Relaxed point defects in Na6Mg3Si4Se12 (P2)

Each is one defect in a periodic cell, named by the atoms that it adds and removes. Nearby atoms may have rearranged, and its site needn't be the most stable one. Unless it was free, the lattice is the bulk crystal's, which may come from another functional.

Mg in place of one Se atom (Mg10Na18Se35Si12, charge -3, atomic moments summing to 0.3 μB), loosely relaxed in r2SCAN+rVV10:
75
Lattice="0 -11.5751 0 -8.8846 0 7.4673 -11.1352 0 -7.4909" pbc="T T T"
Na -11.112 -7.73 -7.453
Mg -11.092 -3.974 -7.382
Si -11.176 -0.081 -6.379
Se -10.086 -1.985 -5.805
Se -10.042 -9.841 -5.701
Se -10.007 -5.8 -5.67
Na -8.886 -7.826 -3.756
Na -12.215 -5.734 -3.753
Na -5.697 -5.434 -3.817
Na -8.871 -3.836 -3.844
Na -12.281 -9.643 -3.735
Na -15.592 -7.71 -3.725
Na -15.638 -3.697 -3.697
Na -9.235 -0.109 -3.596
Se -14.56 -9.8 -1.871
Si -6.647 -0.111 -1.86
Se -7.941 -9.67 -1.827
Se -17.674 -7.681 -1.761
Se -11.068 -7.675 -1.783
Se -4.362 -7.652 -1.799
Se -17.836 -0.103 -1.828
Se -11.266 -11.512 -1.653
Se -4.136 -11.489 -1.747
Se -7.872 -5.738 -1.745
Se -14.504 -5.623 -1.651
Se -11.213 -3.884 -1.722
Se -4.492 -3.842 -1.733
Se -7.995 -2.152 -1.664
Se -14.459 -1.916 -1.651
Se -17.765 -3.947 -1.503
Si -10.061 -5.748 -1.115
Si -3.354 -5.731 -1.146
Si -13.455 -11.567 -0.938
Si -16.614 -5.839 -0.794
Mg -16.795 -9.816 -0.2
Mg -9.969 -9.671 -0.061
Mg -3.298 -9.662 -0.06
Mg -9.991 -1.868 -0.064
Mg -3.318 -1.859 -0.096
Na -13.401 -7.766 0.034
Na -6.712 -7.758 -0.016
Mg -6.767 -3.874 -0.026
Mg -16.703 -1.872 -0.012
Mg -13.374 -3.726 0.136
Si -6.596 -0.051 0.559
Si -3.364 -5.742 1.142
Si -10.038 -5.742 1.179
Si -13.367 -11.53 1.399
Se -5.548 -1.945 1.422
Se -8.728 -11.553 1.456
Se -5.483 -9.839 1.553
Se -15.774 -8.342 1.605
Si -16.497 -6.053 1.553
Se -11.979 -1.895 1.572
Se -2.236 -11.57 1.669
Se -11.986 -9.686 1.732
Se -2.22 -3.861 1.739
Se -2.371 -7.699 1.783
Se -8.985 -7.649 1.837
Se -12.229 -5.667 1.842
Se -5.535 -5.663 1.808
Se -8.873 -3.884 1.79
Se -15.414 -3.142 1.843
Mg -15.173 -0.897 2.995
Na -7.687 -9.701 3.567
Na -4.457 -0.159 3.611
Na -10.952 -0.096 3.634
Na -14.305 -9.525 3.73
Na -11.131 -7.77 3.734
Na -11.166 -3.651 3.707
Na -7.75 -5.703 3.831
Se -9.883 -9.735 5.616
Se -10.062 -5.672 5.694
Se -9.934 -2.041 5.803
Si -8.889 -0.081 6.295

Mg in place of one Se atom (Mg10Na18Se35Si12, charge -5, atomic moments summing to 0.4 μB), relaxed in r2SCAN+rVV10:
75
Lattice="0 -11.5751 0 -8.8846 0 7.4673 -11.1352 0 -7.4909" pbc="T T T"
Mg -11.098 -3.935 -7.417
Si -11.208 -0.089 -6.385
Se -10.148 -2 -5.798
Se -10.145 -9.816 -5.667
Se -10.036 -5.772 -5.692
Na -8.818 -3.811 -3.879
Na -8.884 -7.834 -3.755
Na -12.229 -5.719 -3.758
Na -12.327 -9.678 -3.703
Na -15.565 -7.72 -3.696
Na -9.256 -0.063 -3.597
Se -14.566 -9.826 -1.85
Se -17.701 -7.568 -1.862
Si -6.633 -0.138 -1.914
Se -7.935 -9.642 -1.788
Se -11.088 -7.667 -1.791
Se -4.375 -7.642 -1.821
Se -7.868 -5.755 -1.751
Se -4.501 -3.84 -1.751
Se -17.846 -0.045 -1.792
Se -11.226 -11.509 -1.666
Se -4.073 -11.441 -1.713
Se -14.505 -5.61 -1.663
Se -11.216 -3.903 -1.732
Se -8.027 -2.19 -1.651
Se -14.382 -1.949 -1.716
Se -17.753 -3.871 -1.507
Si -3.363 -5.727 -1.162
Si -10.058 -5.754 -1.123
Si -13.439 -0.01 -0.94
Si -16.645 -5.811 -0.847
Mg -9.959 -9.683 -0.062
Mg -9.983 -1.814 -0.083
Mg -3.338 -1.825 -0.109
Mg -3.281 -9.654 -0.038
Na -13.446 -7.787 0.009
Na -6.699 -7.766 -0.004
Na -19.917 -7.738 -0.034
Mg -6.766 -3.853 -0.034
Mg -16.62 -1.844 0.006
Mg -13.365 -3.72 0.118
Mg -16.559 -10.448 0.44
Si -6.59 -0.021 0.541
Si -3.365 -5.739 1.127
Si -10.021 -5.754 1.173
Se -5.546 -1.94 1.434
Si -13.377 -0.013 1.396
Se -8.722 -11.538 1.494
Si -16.524 -6.015 1.51
Se -5.468 -9.813 1.601
Se -15.781 -8.297 1.635
Se -11.926 -1.921 1.553
Se -12.002 -9.695 1.696
Se -2.227 -3.858 1.726
Se -2.261 -0.013 1.689
Se -8.972 -7.658 1.834
Se -2.351 -7.683 1.77
Se -12.214 -5.686 1.831
Se -5.536 -5.661 1.788
Se -8.856 -3.901 1.796
Se -15.341 -3.156 1.847
Mg -15.464 -0.73 2.71
Na -7.655 -9.67 3.634
Na -14.594 -5.456 3.612
Na -10.973 -0.076 3.636
Na -14.302 -9.588 3.719
Na -11.122 -7.806 3.714
Na -11.175 -3.647 3.697
Na -4.505 -0.157 3.656
Na -7.735 -5.657 3.839
Na -4.509 -3.692 3.787
Se -9.892 -9.688 5.634
Se -10.07 -5.674 5.677
Se -9.963 -2.039 5.8
Si -8.89 -0.063 6.278

Si in place of one Na atom (Mg9Na17Se36Si13, charge +1), relaxed in r2SCAN+rVV10:
75
Lattice="0 -11.5751 0 -8.8846 0 7.4673 -11.1352 0 -7.4909" pbc="T T T"
Na -11.144 -7.741 -7.43
Si -11.142 -0.056 -6.366
Se -10.04 -2.006 -5.872
Se -9.959 -9.819 -5.657
Se -9.882 -5.84 -5.402
Na -12.262 -9.647 -3.789
Na -8.902 -0.166 -3.751
Na -5.541 -9.645 -3.715
Na -15.602 -7.774 -3.732
Si -8.899 -7.585 -3.744
Na -12.359 -5.666 -3.733
Na -8.907 -3.605 -3.746
Na -15.569 -0.122 -3.747
Se -7.923 -5.832 -2.085
Se -11.033 -7.688 -1.941
Se -14.51 -9.779 -1.806
Se -7.842 -9.82 -1.843
Se -4.322 -7.689 -1.809
Se -11.159 -3.834 -1.777
Se -17.811 -11.573 -1.734
Se -11.141 -11.571 -1.728
Se -4.454 -11.56 -1.705
Se -17.696 -7.726 -1.728
Se -14.549 -5.681 -1.747
Se -17.864 -3.895 -1.654
Se -4.472 -3.854 -1.717
Se -14.466 -1.975 -1.664
Se -7.765 -2.008 -1.626
Si -10.061 -5.748 -1.238
Si -13.352 -0.048 -1.152
Si -16.717 -5.784 -1.075
Si -3.326 -5.754 -1.142
Si -6.661 -0.059 -1.135
Na -6.665 -7.744 -0.065
Mg -16.698 -9.729 -0.007
Mg -9.988 -9.734 -0.023
Mg -3.336 -9.659 -0.005
Na -13.344 -7.756 -0.019
Mg -13.348 -3.868 -0.014
Mg -16.683 -1.911 -0.017
Mg -10.008 -1.915 -0.016
Mg -3.335 -1.881 -0.007
Mg -6.544 -3.769 0.085
Si -9.977 -5.784 1.047
Si -3.345 -5.753 1.134
Si -13.337 -0.047 1.12
Si -6.667 -0.02 1.139
Si -16.632 -5.749 1.209
Se -8.83 -3.894 1.623
Se -12.224 -1.976 1.632
Se -15.548 -11.57 1.696
Se -2.215 -11.557 1.691
Se -8.998 -7.726 1.7
Se -12.145 -5.684 1.717
Se -2.199 -3.852 1.709
Se -15.539 -3.832 1.748
Se -5.516 -1.919 1.689
Se -8.877 -0.002 1.703
Se -12.178 -9.78 1.772
Se -5.516 -9.755 1.796
Se -2.352 -7.689 1.804
Se -5.529 -5.668 1.764
Se -15.649 -7.685 1.905
Na -7.777 -9.614 3.727
Na -11.093 -7.773 3.703
Na -14.334 -5.666 3.701
Na -7.778 -5.725 3.728
Na -11.066 -3.696 3.691
Na -11.118 -0.12 3.714
Na -4.494 -3.696 3.77
Se -10.037 -9.753 5.661
Se -10.028 -5.666 5.692
Se -10.031 -1.918 5.765
Si -8.885 -0.017 6.318
Mg -9.013 -3.766 7.373

Si in place of one Na atom (Mg9Na17Se36Si13, charge +3), loosely relaxed in r2SCAN+rVV10:
75
Lattice="0 -11.5751 0 -8.8846 0 7.4673 -11.1352 0 -7.4909" pbc="T T T"
Na -11.137 -7.773 -7.413
Si -11.126 -0.049 -6.411
Se -10.031 -1.974 -5.865
Se -9.883 -5.662 -5.794
Se -9.981 -9.805 -5.694
Se -13.261 -7.363 -5.06
Se -13.207 -4.006 -5.112
Na -8.891 -7.766 -3.899
Na -8.817 -3.686 -3.86
Na -12.225 -9.871 -3.763
Na -5.623 -9.516 -3.759
Na -15.533 -0.155 -3.782
Na -8.938 -0.162 -3.747
Si -12.677 -5.657 -3.409
Se -11.29 -7.342 -2.33
Se -11.333 -3.956 -2.158
Se -7.844 -5.696 -1.9
Se -4.61 -0.029 -1.934
Se -17.784 -11.555 -1.762
Se -14.478 -9.802 -1.818
Se -7.927 -9.753 -1.77
Se -17.726 -7.689 -1.84
Se -17.802 -3.82 -1.847
Se -14.398 -5.706 -1.729
Se -14.418 -1.971 -1.652
Se -11.095 -11.536 -1.609
Se -4.253 -7.669 -1.621
Se -4.425 -3.913 -1.593
Se -7.881 -1.999 -1.622
Si -16.756 -5.74 -1.268
Si -10.02 -5.688 -1.347
Si -6.779 -0.047 -1.174
Si -13.33 -0.044 -1.097
Si -3.239 -5.748 -0.924
Mg -3.411 -9.898 -0.274
Mg -3.413 -1.724 -0.243
Mg -19.84 -3.87 -0.053
Mg -16.66 -9.693 -0.01
Na -13.266 -7.853 -0.005
Na -6.671 -7.715 -0.018
Mg -6.679 -3.904 -0.012
Mg -16.656 -1.86 -0.015
Mg -13.356 -3.787 0.054
Mg -9.915 -9.893 0.237
Mg -9.928 -1.748 0.171
Si -10.083 -5.76 0.957
Si -16.6 -5.737 1.031
Si -6.574 -0.053 1.099
Si -13.344 -0.043 1.176
Si -3.341 -5.701 1.393
Se -5.454 -1.986 1.546
Se -2.233 -11.553 1.579
Se -9.067 -7.687 1.634
Se -8.913 -3.9 1.592
Se -15.551 -11.558 1.729
Se -5.418 -9.773 1.697
Se -15.628 -7.687 1.68
Se -12.217 -5.676 1.668
Se -15.516 -3.831 1.651
Se -12.185 -1.971 1.653
Se -12.144 -9.805 1.848
Se -5.527 -5.693 1.895
Se -8.73 -0.054 1.871
Na -7.748 -9.566 3.702
Na -11.114 -7.739 3.74
Na -14.406 -5.676 3.71
Na -7.871 -5.706 3.702
Na -11.115 -3.754 3.742
Na -11.087 -0.186 3.742
Na -4.552 -7.934 3.758
Na -4.587 -3.573 3.767
Se -10.042 -9.793 5.629
Se -9.988 -5.671 5.834
Se -9.989 -2.008 5.835
Si -8.858 -0.053 6.281

Si in place of one Na atom (Mg9Na17Se36Si13, charge -1), loosely relaxed in r2SCAN+rVV10:
75
Lattice="0 -11.5751 0 -8.8846 0 7.4673 -11.1352 0 -7.4909" pbc="T T T"
Si -11.141 -0.003 -6.393
Se -10.054 -1.937 -5.834
Se -9.965 -9.766 -5.731
Se -9.995 -5.642 -5.676
Na -8.997 -7.82 -3.769
Na -15.536 -7.798 -3.713
Na -12.257 -5.8 -3.738
Na -5.598 -5.736 -3.73
Na -8.922 -3.647 -3.732
Na -8.841 -0.055 -3.75
Si -12.46 -10.542 -3.085
Se -7.628 -9.668 -1.856
Se -17.814 -11.564 -1.751
Se -17.743 -7.67 -1.812
Se -4.318 -7.69 -1.82
Se -11.004 -7.647 -1.787
Se -14.536 -5.688 -1.794
Se -7.835 -5.625 -1.788
Se -4.404 -11.568 -1.711
Se -14.672 -9.654 -1.689
Se -17.863 -3.87 -1.725
Se -4.473 -3.859 -1.747
Se -11.162 -3.816 -1.732
Se -14.681 -2.105 -1.663
Se -7.721 -1.932 -1.665
Se -10.734 -11.407 -1.541
Si -13.518 -0.154 -1.452
Si -6.616 -11.568 -1.158
Si -3.318 -5.748 -1.168
Si -16.714 -5.758 -1.14
Si -10.016 -5.713 -1.143
Mg -16.756 -9.676 0.035
Mg -3.317 -9.64 -0.015
Mg -9.866 -9.523 -0.01
Na -13.358 -7.708 0.002
Na -6.613 -7.671 -0.002
Na -0.022 -7.715 0.014
Mg -13.379 -3.886 -0.022
Mg -6.657 -3.857 -0.013
Mg -0.013 -3.885 -0.001
Mg -16.737 -1.911 0.026
Mg -9.97 -1.904 -0.004
Mg -3.317 -1.937 -0.043
Si -13.308 -0.044 0.859
Si -16.705 -5.75 1.145
Si -3.325 -5.776 1.111
Si -10.004 -5.695 1.133
Si -6.636 -0.006 1.12
Se -12.236 -1.955 1.533
Se -15.493 -11.569 1.599
Se -5.541 -1.946 1.628
Se -2.232 -0.019 1.597
Se -8.829 -11.504 1.708
Se -12.171 -9.804 1.655
Se -15.561 -3.862 1.736
Se -2.197 -3.867 1.699
Se -8.855 -3.81 1.734
Se -5.477 -9.75 1.798
Se -15.71 -7.685 1.811
Se -2.339 -7.7 1.791
Se -8.973 -7.637 1.783
Se -12.179 -5.656 1.799
Se -5.506 -5.659 1.768
Na -14.363 -9.658 3.632
Na -7.741 -9.594 3.731
Na -11.123 -7.781 3.676
Na -7.764 -5.693 3.725
Na -11.145 -3.655 3.697
Na -4.473 -3.73 3.692
Na -11.132 -0.144 3.653
Na -4.425 -0.129 3.719
Se -10.043 -9.77 5.613
Se -10.036 -5.657 5.641
Se -9.977 -1.97 5.773
Si -8.887 -0.033 6.288

Si in place of one Na atom (Mg9Na17Se36Si13, charge -3), loosely relaxed in r2SCAN+rVV10:
75
Lattice="0 -11.5751 0 -8.8846 0 7.4673 -11.1352 0 -7.4909" pbc="T T T"
Na -11.122 -7.761 -7.444
Mg -11.097 -3.836 -7.443
Se -9.751 -9.694 -5.814
Se -9.894 -2.024 -5.831
Si -11.185 -0.01 -5.833
Se -9.961 -5.684 -5.694
Si -12.27 -10.88 -3.799
Na -8.994 -7.862 -3.824
Na -12.243 -5.842 -3.753
Na -15.563 -3.675 -3.767
Na -8.917 -3.683 -3.751
Na -8.874 -0.057 -3.788
Na -15.498 -7.838 -3.691
Na -5.601 -5.727 -3.739
Na -15.613 -0.053 -3.721
Se -7.679 -9.69 -1.852
Se -17.75 -7.646 -1.862
Se -10.995 -7.679 -1.81
Se -4.359 -7.664 -1.822
Se -14.525 -5.677 -1.815
Se -7.838 -5.641 -1.78
Se -17.847 -3.871 -1.751
Se -11.156 -3.859 -1.758
Se -4.466 -11.559 -1.738
Se -14.708 -9.685 -1.72
Se -4.49 -3.852 -1.742
Se -14.577 -2.021 -1.69
Se -7.718 -1.961 -1.679
Si -13.265 -0.004 -1.702
Se -17.956 -0.044 -1.633
Se -10.748 -11.473 -1.549
Si -16.706 -5.762 -1.166
Si -3.324 -5.734 -1.161
Si -6.656 -0.005 -1.154
Si -10.026 -5.753 -1.142
Na -13.367 -7.75 -0.067
Mg -13.39 -3.829 -0.071
Mg -16.681 -9.797 -0.043
Mg -9.955 -9.583 0.013
Mg -3.412 -9.591 -0.024
Na -6.673 -7.667 -0.015
Mg -6.684 -3.858 -0.008
Mg -16.68 -1.881 -0.03
Mg -9.978 -1.904 -0.049
Mg -3.382 -1.925 0.022
Si -13.268 -0.032 0.698
Si -16.663 -5.763 1.125
Si -3.323 -5.766 1.12
Si -10.032 -5.73 1.138
Si -6.698 -0.004 1.132
Se -2.616 -11.49 1.521
Se -12.198 -1.942 1.482
Se -15.416 -0.036 1.562
Se -8.886 -11.552 1.718
Se -12.166 -9.802 1.661
Se -15.524 -3.872 1.71
Se -2.197 -3.868 1.73
Se -8.873 -3.847 1.719
Se -5.644 -1.965 1.658
Se -5.676 -9.685 1.828
Se -8.988 -7.66 1.796
Se -2.354 -7.691 1.796
Se -15.62 -7.649 1.815
Se -12.196 -5.656 1.796
Se -5.51 -5.644 1.762
Na -14.41 -9.702 3.589
Na -11.118 -7.811 3.716
Na -7.76 -5.704 3.717
Na -11.119 -3.626 3.724
Na -11.118 -0.132 3.718
Na -7.834 -9.7 3.854
Se -10.042 -5.664 5.652
Se -10.08 -9.806 5.786
Se -10.038 -1.944 5.963
Si -8.967 -0.033 6.733

Si in place of one Na atom (Mg9Na17Se36Si13, charge +2, atomic moments summing to 0.6 μB), loosely relaxed in r2SCAN+rVV10:
75
Lattice="0 -11.5751 0 -8.8846 0 7.4673 -11.1352 0 -7.4909" pbc="T T T"
Si -11.149 -0.065 -6.38
Se -10.056 -2.028 -5.899
Se -9.964 -9.825 -5.688
Se -9.884 -5.874 -5.348
Na -12.315 -9.693 -3.822
Na -8.903 -0.159 -3.75
Na -5.488 -9.694 -3.682
Si -8.902 -7.373 -3.748
Na -12.425 -5.622 -3.739
Na -15.622 -3.697 -3.706
Na -8.903 -3.553 -3.747
Na -15.567 -0.116 -3.733
Se -10.912 -7.678 -2.132
Se -7.923 -5.874 -2.147
Se -14.512 -9.781 -1.798
Se -7.837 -9.823 -1.815
Se -4.322 -7.68 -1.808
Se -11.158 -3.818 -1.814
Se -17.834 -0.042 -1.775
Se -11.134 -11.564 -1.724
Se -17.694 -7.744 -1.702
Se -14.537 -5.696 -1.712
Se -4.488 -3.844 -1.694
Se -14.469 -1.98 -1.66
Se -4.452 -0.002 -1.694
Se -17.848 -3.922 -1.636
Se -7.75 -2.029 -1.599
Si -10.073 -5.713 -1.261
Si -13.347 -0.054 -1.152
Si -16.709 -5.814 -1.056
Si -3.331 -5.746 -1.14
Si -6.655 -0.065 -1.122
Mg -16.747 -9.822 -0.067
Mg -9.943 -9.818 0.03
Mg -3.335 -9.66 -0.006
Na -13.344 -7.791 -0.016
Na -6.634 -7.744 -0.038
Na -0.043 -7.744 0.035
Mg -13.345 -3.847 -0.016
Mg -16.695 -1.909 -0.026
Mg -9.995 -1.907 -0.007
Mg -3.335 -1.879 -0.005
Mg -6.492 -3.708 0.177
Si -9.983 -5.81 1.028
Si -3.34 -5.746 1.133
Si -13.342 -0.054 1.118
Si -16.62 -5.711 1.233
Si -6.654 -0.016 1.154
Se -8.841 -3.919 1.605
Se -12.22 -1.981 1.627
Se -15.555 -11.563 1.689
Se -9 -7.741 1.676
Se -12.156 -5.694 1.682
Se -2.182 -3.845 1.686
Se -5.498 -1.904 1.733
Se -8.857 -0.038 1.739
Se -2.217 0.001 1.682
Se -12.176 -9.782 1.763
Se -5.51 -9.75 1.805
Se -2.352 -7.68 1.805
Se -5.52 -5.655 1.783
Se -15.533 -3.816 1.782
Se -15.781 -7.674 2.11
Na -7.776 -9.612 3.727
Na -11.087 -7.778 3.709
Na -7.776 -5.732 3.729
Na -14.269 -5.62 3.71
Na -11.068 -3.696 3.676
Na -11.12 -0.117 3.697
Na -4.475 -7.777 3.752
Se -10.042 -9.75 5.652
Se -10.035 -5.657 5.676
Se -10.056 -1.906 5.727
Si -8.9 -0.018 6.303
Mg -9.062 -3.708 7.283

Si in place of one Na atom (Mg9Na17Se36Si13, charge -2, atomic moments summing to 0.4 μB), loosely relaxed in r2SCAN+rVV10:
75
Lattice="0 -11.5751 0 -8.8846 0 7.4673 -11.1352 0 -7.4909" pbc="T T T"
Na -11.153 -7.712 -7.468
Mg -11.135 -3.826 -7.452
Si -11.297 -11.537 -5.875
Se -10.026 -1.94 -5.764
Se -9.903 -9.685 -5.713
Se -9.988 -5.641 -5.687
Na -8.977 -7.824 -3.772
Na -12.26 -5.838 -3.753
Na -5.616 -5.714 -3.753
Na -8.71 -0.058 -3.828
Na -15.548 -7.787 -3.738
Na -8.945 -3.647 -3.738
Si -11.947 -11.263 -3.349
Se -7.585 -9.661 -1.884
Se -17.772 -7.614 -1.853
Se -4.417 -11.558 -1.765
Se -14.833 -9.662 -1.753
Se -11.012 -7.701 -1.801
Se -4.345 -7.66 -1.838
Se -14.543 -5.64 -1.812
Se -7.857 -5.646 -1.794
Se -11.166 -3.86 -1.751
Se -4.477 -3.861 -1.755
Se -17.866 -3.827 -1.733
Se -14.652 -1.972 -1.692
Se -7.621 -1.999 -1.708
Se -17.948 -11.57 -1.6
Si -13.493 -11.524 -1.608
Se -10.498 -11.544 -1.527
Si -16.728 -5.725 -1.166
Si -3.314 -5.738 -1.168
Si -6.61 -0.011 -1.192
Si -10.04 -5.762 -1.149
Mg -3.365 -9.618 -0.054
Na -13.39 -7.731 -0.068
Mg -13.402 -3.82 -0.07
Mg -16.767 -9.723 0.012
Mg -9.874 -9.54 -0.021
Na -6.64 -7.664 -0.017
Mg -6.638 -3.872 -0.02
Mg -9.911 -2 -0.034
Mg -16.747 -1.851 0.004
Mg -3.361 -1.913 -0.034
Si -13.229 -11.571 0.738
Si -3.319 -5.767 1.116
Si -16.701 -5.731 1.12
Si -10.031 -5.73 1.132
Si -6.666 -0.007 1.09
Se -12.201 -1.922 1.459
Se -15.403 -11.56 1.556
Se -2.504 -11.542 1.564
Se -12.119 -9.775 1.626
Se -5.599 -1.955 1.632
Se -8.851 -11.539 1.684
Se -2.204 -3.865 1.727
Se -15.558 -3.835 1.701
Se -8.861 -3.844 1.709
Se -5.589 -9.713 1.78
Se -15.689 -7.653 1.786
Se -8.973 -7.651 1.793
Se -2.355 -7.702 1.785
Se -12.196 -5.64 1.797
Se -5.505 -5.644 1.764
Na -14.338 -9.65 3.578
Na -11.09 -7.775 3.726
Na -7.761 -5.677 3.724
Na -4.44 -3.662 3.714
Na -11.125 -3.616 3.725
Na -11.076 -0.119 3.698
Na -4.554 -0.069 3.725
Na -7.798 -9.688 3.819
Se -10.033 -5.638 5.648
Se -10.066 -9.777 5.746
Se -10.014 -1.931 5.925
Si -8.971 -0.007 6.692

Si in place of one Mg atom (Mg8Na18Se36Si13, charge -2), loosely relaxed in r2SCAN+rVV10:
75
Lattice="0 -11.5751 0 -8.8846 0 7.4673 -11.1352 0 -7.4909" pbc="T T T"
Si -11.241 -0.055 -6.307
Se -9.944 -5.672 -5.758
Se -10.157 -1.999 -5.815
Se -10.339 -9.744 -5.498
Na -8.867 -7.805 -3.807
Na -12.196 -5.749 -3.802
Na -8.857 -3.689 -3.807
Na -15.507 -7.769 -3.693
Na -15.481 -3.654 -3.731
Na -9.062 -0.108 -3.725
Na -12.442 -9.744 -3.574
Na -15.543 -0.174 -3.643
Se -10.978 -7.699 -1.867
Se -7.793 -5.68 -1.871
Se -11.096 -3.873 -1.851
Se -7.814 -9.781 -1.827
Se -4.312 -7.71 -1.829
Se -14.472 -5.648 -1.825
Se -17.908 -0.023 -1.789
Se -4.434 -11.534 -1.671
Se -4.446 -3.863 -1.748
Se -17.779 -3.741 -1.722
Se -7.73 -1.946 -1.705
Se -11.239 -11.518 -1.575
Se -14.619 -9.855 -1.588
Se -14.451 -1.948 -1.511
Si -9.977 -5.756 -1.226
Si -3.308 -5.772 -1.172
Si -16.675 -5.698 -1.218
Si -6.642 -0.016 -1.138
Si -13.405 -0.058 -0.681
Na -19.878 -7.776 -0.085
Na -6.625 -7.728 -0.052
Mg -6.641 -3.916 -0.059
Mg -9.934 -1.88 -0.117
Si -16.87 -9.82 0.002
Mg -10.031 -9.656 0.018
Mg -3.328 -9.662 0.016
Na -13.337 -7.769 -0.007
Mg -13.253 -3.846 0.003
Mg -16.726 -1.884 0.02
Mg -3.36 -1.934 -0.011
Si -9.951 -5.758 1.057
Si -3.324 -5.772 1.107
Si -16.634 -5.733 1.082
Si -6.639 -0.031 1.144
Se -16.075 -11.399 1.51
Se -11.888 -2.128 1.507
Se -8.777 -3.876 1.61
Se -5.563 -1.984 1.645
Se -8.828 -11.553 1.707
Se -12.027 -9.693 1.737
Se -8.904 -7.658 1.723
Se -12.12 -5.726 1.732
Se -5.483 -5.663 1.749
Se -2.182 -3.882 1.682
Se -15.525 -3.808 1.689
Si -13.346 -0.189 1.68
Se -2.331 -0.057 1.683
Se -5.478 -9.775 1.836
Se -2.3 -7.7 1.765
Se -15.603 -7.591 1.839
Na -14.432 -9.761 3.565
Na -11.09 -7.808 3.641
Na -7.784 -9.57 3.719
Na -14.399 -5.684 3.678
Na -7.751 -5.525 3.651
Na -11.067 -3.72 3.663
Na -11.141 -0.156 3.672
Se -6.645 -7.432 5.381
Se -10.021 -5.691 5.64
Se -10.071 -9.775 5.669
Se -10.037 -1.97 5.803
Si -8.95 -0.043 6.363
Mg -8.874 -3.887 7.425

Si in place of one Mg atom (Mg8Na18Se36Si13, charge -4), loosely relaxed in r2SCAN+rVV10:
75
Lattice="0 -11.5751 0 -8.8846 0 7.4673 -11.1352 0 -7.4909" pbc="T T T"
Si -11.168 -0.034 -6.624
Se -10.012 -9.794 -5.795
Se -10.055 -5.692 -5.674
Se -10.345 -1.945 -5.729
Na -8.963 -0.161 -3.875
Na -12.217 -9.69 -3.845
Na -8.981 -7.825 -3.776
Na -9.004 -3.642 -3.796
Na -15.587 -11.51 -3.704
Na -5.625 -5.851 -3.683
Na -12.295 -5.692 -3.711
Na -15.663 -3.604 -3.56
Se -13.604 -1.579 -2.606
Se -7.739 -9.689 -1.842
Se -14.357 -9.572 -1.801
Se -11.012 -7.627 -1.778
Se -14.566 -5.77 -1.763
Se -7.868 -5.596 -1.757
Se -4.507 -11.572 -1.694
Se -17.683 -7.9 -1.732
Se -4.442 -7.631 -1.745
Se -11.223 -3.843 -1.696
Se -4.544 -3.833 -1.693
Se -10.865 -11.255 -1.573
Se -7.833 -1.926 -1.646
Se -17.08 -0.642 -1.359
Si -6.709 -11.562 -1.155
Si -13.124 -11.38 -1.201
Si -16.767 -5.875 -1.108
Si -10.04 -5.698 -1.117
Si -3.392 -5.718 -1.109
Si -15.272 -2.108 -0.878
Mg -16.587 -9.987 0.034
Mg -3.387 -9.626 -0.037
Na -6.697 -7.664 0.004
Na -0.062 -7.74 -0.022
Mg -6.717 -3.82 0.03
Mg -10.093 -1.812 -0.044
Mg -3.316 -1.839 0.012
Mg -13.562 -4.015 0.108
Mg -10.084 -9.519 0.244
Na -13.316 -7.765 0.153
Si -14.044 -0.799 0.639
Si -6.703 -0.023 1.13
Si -16.731 -5.819 1.198
Si -10.028 -5.697 1.165
Si -3.394 -5.707 1.173
Se -2.259 -11.419 1.536
Se -12.305 -2.039 1.505
Se -8.885 -11.553 1.74
Se -8.921 -3.777 1.737
Se -5.56 -1.929 1.655
Se -12.075 -9.689 1.766
Se -5.596 -9.729 1.816
Se -15.754 -7.781 1.812
Se -2.405 -7.653 1.823
Se -8.901 -7.579 1.812
Se -5.564 -5.622 1.836
Se -2.256 -3.84 1.763
Se -12.18 -5.683 1.871
Se -15.459 -11.367 2.04
Se -15.585 -4.043 1.963
Na -11.263 -0.057 3.645
Na -14.166 -9.546 3.684
Na -11.151 -7.846 3.677
Na -7.945 -9.679 3.836
Na -4.491 -7.76 3.77
Na -7.847 -5.812 3.766
Na -11.194 -3.628 3.756
Se -10.285 -9.669 5.718
Se -10.12 -5.628 5.7
Se -6.837 -4.111 5.675
Se -10.101 -1.935 5.81
Si -8.763 -11.525 5.995
Mg -8.865 -3.756 7.452
